Relaxed surfaces of HfZr4N4 (I4/m)

Miller indices refer to the conventional cell with roughly a = 7.2 Å, c = 4.7 Å. A slab's termination, or an adsorbate's site, needn't be the most stable one. Unless it was free, the lattice is the bulk crystal's, which may come from another functional.

A (001) slab (5 Hf, 20 N and 20 Zr atoms), relaxed in r2SCAN:
45
Lattice="7.1762 0 0 0 7.1762 0 0 0 24.3226" pbc="T T F"
N 5.033 0.727 7.439
N 0.727 2.143 7.439
N 6.45 5.033 7.439
N 2.143 6.45 7.439
Hf 0 0 7.553
Zr 2.802 1.345 7.627
Zr 5.831 2.802 7.627
Zr 1.345 4.374 7.627
Zr 4.374 5.831 7.627
N 2.892 1.455 9.846
N 5.721 2.892 9.846
Hf 3.588 3.588 9.82
N 1.455 4.284 9.846
N 4.284 5.721 9.846
Zr 5.006 0.72 9.852
Zr 0.72 2.17 9.852
Zr 6.456 5.006 9.852
Zr 2.17 6.456 9.852
Hf 0 0 12.161
N 5.019 0.728 12.161
Zr 2.822 1.374 12.161
N 0.728 2.157 12.161
Zr 5.803 2.822 12.161
Zr 1.374 4.354 12.161
N 6.448 5.019 12.161
Zr 4.354 5.803 12.161
N 2.157 6.448 12.161
Zr 5.006 0.72 14.47
N 2.892 1.455 14.477
Zr 0.72 2.17 14.47
N 5.721 2.892 14.477
Hf 3.588 3.588 14.502
N 1.455 4.284 14.477
Zr 6.456 5.006 14.47
N 4.284 5.721 14.477
Zr 2.17 6.456 14.47
Zr 2.802 1.345 16.696
Zr 5.831 2.802 16.696
Zr 1.345 4.374 16.696
Zr 4.374 5.831 16.696
Hf 0 0 16.769
N 5.033 0.727 16.883
N 0.727 2.143 16.883
N 6.45 5.033 16.883
N 2.143 6.45 16.883

A (310) slab (5 Hf, 20 N and 20 Zr atoms), relaxed in r2SCAN:
45
Lattice="4.6613 0 0 2.3306 11.3465 0 0 0 24.1948" pbc="T T F"
N 4.661 0.04 7.443
N 4.662 4.486 7.474
N 2.331 6.805 7.494
N 4.661 9.074 7.475
Zr 2.331 4.627 7.643
Zr 2.331 9.083 7.613
Hf 4.661 2.253 7.673
Zr 4.661 6.842 7.673
Zr 4.661 11.236 7.66
Zr 4.661 0.002 9.826
N 4.661 2.255 9.787
N 2.331 4.546 9.829
Zr 4.662 4.544 9.791
N 4.661 6.844 9.824
Hf 4.662 9.07 9.838
N 4.661 11.334 9.813
Zr 2.331 2.291 9.875
Zr 2.33 6.765 9.861
Zr 4.661 11.327 11.998
N 4.661 0.012 12.122
Zr 4.661 2.231 12.091
N 2.331 2.264 12.086
Hf 2.331 4.539 12.097
N 2.331 6.813 12.108
Zr 4.661 6.847 12.103
N 4.661 9.065 12.073
Zr 2.331 9.097 12.197
Zr 2.331 2.312 14.334
Zr 2.331 6.786 14.32
Hf 4.66 0.008 14.357
N 4.661 2.233 14.371
N 2.331 4.531 14.366
Zr 4.661 4.533 14.404
N 4.661 6.822 14.408
N 2.331 9.09 14.381
Zr 4.661 9.075 14.369
Zr 4.661 2.235 16.521
Hf 4.662 6.824 16.522
Zr 2.33 9.187 16.535
Zr 2.331 4.45 16.551
Zr 4.661 11.341 16.582
N 4.661 0.003 16.719
N 2.33 2.272 16.701
N 4.661 4.591 16.721
N 4.661 9.038 16.752

A (001) slab with OH added as an adsorbate (1 H, 4 Hf, 16 N, 1 O and 16 Zr atoms), relaxed in RPBE with the first 18 atoms held:
38
Lattice="7.2415 0 0 0 7.2415 0 0 0 22.0322" pbc="T T F"
N 5.079 0.732 6.187
N 0.732 2.162 6.187
N 6.509 5.079 6.187
N 2.162 6.509 6.187
Hf 0 0 6.326
Zr 2.825 1.351 6.368
Zr 5.89 2.825 6.368
Zr 1.351 4.416 6.368
Zr 4.416 5.89 6.368
Zr 5.033 0.745 8.617
N 2.907 1.46 8.585
Zr 0.745 2.209 8.617
N 5.781 2.907 8.585
Hf 3.621 3.621 8.563
N 1.46 4.335 8.585
Zr 6.496 5.033 8.617
N 4.335 5.781 8.585
Zr 2.209 6.496 8.617
N 5.084 0.716 10.938
Zr 2.867 1.393 10.913
N 0.712 2.171 10.937
Zr 5.83 2.886 10.925
Zr 1.406 4.386 10.892
Zr 4.376 5.831 10.923
N 6.524 5.083 10.973
N 2.17 6.518 10.97
Hf 0.006 7.229 10.988
Zr 4.93 0.815 13.142
Zr 0.797 2.279 13.123
Hf 3.653 3.633 13.179
N 1.508 4.279 13.21
Zr 6.514 5.036 13.262
Zr 2.199 6.425 13.255
N 2.867 1.472 13.35
N 5.793 2.916 13.351
N 4.344 5.809 13.361
O 0.54 6.133 14.827
H 0.144 6.948 15.183

A (001) slab with OH added as an adsorbate (1 H, 4 Hf, 16 N, 1 O and 16 Zr atoms), relaxed in RPBE with the first 18 atoms held:
38
Lattice="7.2415 0 0 0 7.2415 0 0 0 22.0322" pbc="T T F"
N 5.079 0.732 6.187
N 0.732 2.162 6.187
N 6.509 5.079 6.187
N 2.162 6.509 6.187
Hf 0 0 6.326
Zr 2.825 1.351 6.368
Zr 5.89 2.825 6.368
Zr 1.351 4.416 6.368
Zr 4.416 5.89 6.368
Zr 5.033 0.745 8.617
N 2.907 1.46 8.585
Zr 0.745 2.209 8.617
N 5.781 2.907 8.585
Hf 3.621 3.621 8.563
N 1.46 4.335 8.585
Zr 6.496 5.033 8.617
N 4.335 5.781 8.585
Zr 2.209 6.496 8.617
Zr 2.864 1.405 10.918
N 0.721 2.166 10.949
Zr 5.839 2.863 10.916
Zr 1.405 4.375 10.924
Zr 4.375 5.837 10.918
N 5.073 0.721 10.952
N 6.518 5.072 10.953
N 2.168 6.52 10.951
Hf 0 7.239 10.958
Zr 4.97 0.794 13.158
Zr 0.792 2.269 13.156
Zr 6.45 4.971 13.161
Zr 2.27 6.45 13.157
N 2.879 1.441 13.308
N 5.793 2.884 13.311
N 1.443 4.36 13.335
N 4.361 5.8 13.306
Hf 3.616 3.622 13.565
O 3.671 3.606 15.563
H 3.035 3.786 16.265

A (001) slab with OH added as an adsorbate (1 H, 4 Hf, 16 N, 1 O and 16 Zr atoms), relaxed in RPBE with the first 18 atoms held:
38
Lattice="7.2415 0 0 0 7.2415 0 0 0 22.0322" pbc="T T F"
N 5.079 0.732 6.187
N 0.732 2.162 6.187
N 6.509 5.079 6.187
N 2.162 6.509 6.187
Hf 0 0 6.326
Zr 2.825 1.351 6.368
Zr 5.89 2.825 6.368
Zr 1.351 4.416 6.368
Zr 4.416 5.89 6.368
Zr 5.033 0.745 8.617
N 2.907 1.46 8.585
Zr 0.745 2.209 8.617
N 5.781 2.907 8.585
Hf 3.621 3.621 8.563
N 1.46 4.335 8.585
Zr 6.496 5.033 8.617
N 4.335 5.781 8.585
Zr 2.209 6.496 8.617
Zr 2.864 1.415 10.919
Zr 5.831 2.861 10.897
Zr 1.411 4.362 10.923
N 6.527 5.071 10.94
Zr 4.374 5.842 10.907
N 2.164 6.527 10.941
Hf 7.237 0.008 10.979
N 5.069 0.723 10.962
N 0.716 2.164 10.967
Zr 6.438 4.972 13.129
Zr 2.299 6.443 13.14
Zr 5.038 0.806 13.219
Zr 0.735 2.212 13.227
Hf 3.589 3.614 13.182
N 5.741 2.958 13.254
N 4.357 5.774 13.34
N 2.902 1.435 13.355
N 1.44 4.335 13.362
O 6.859 0.776 14.707
H 6.667 1.159 15.584
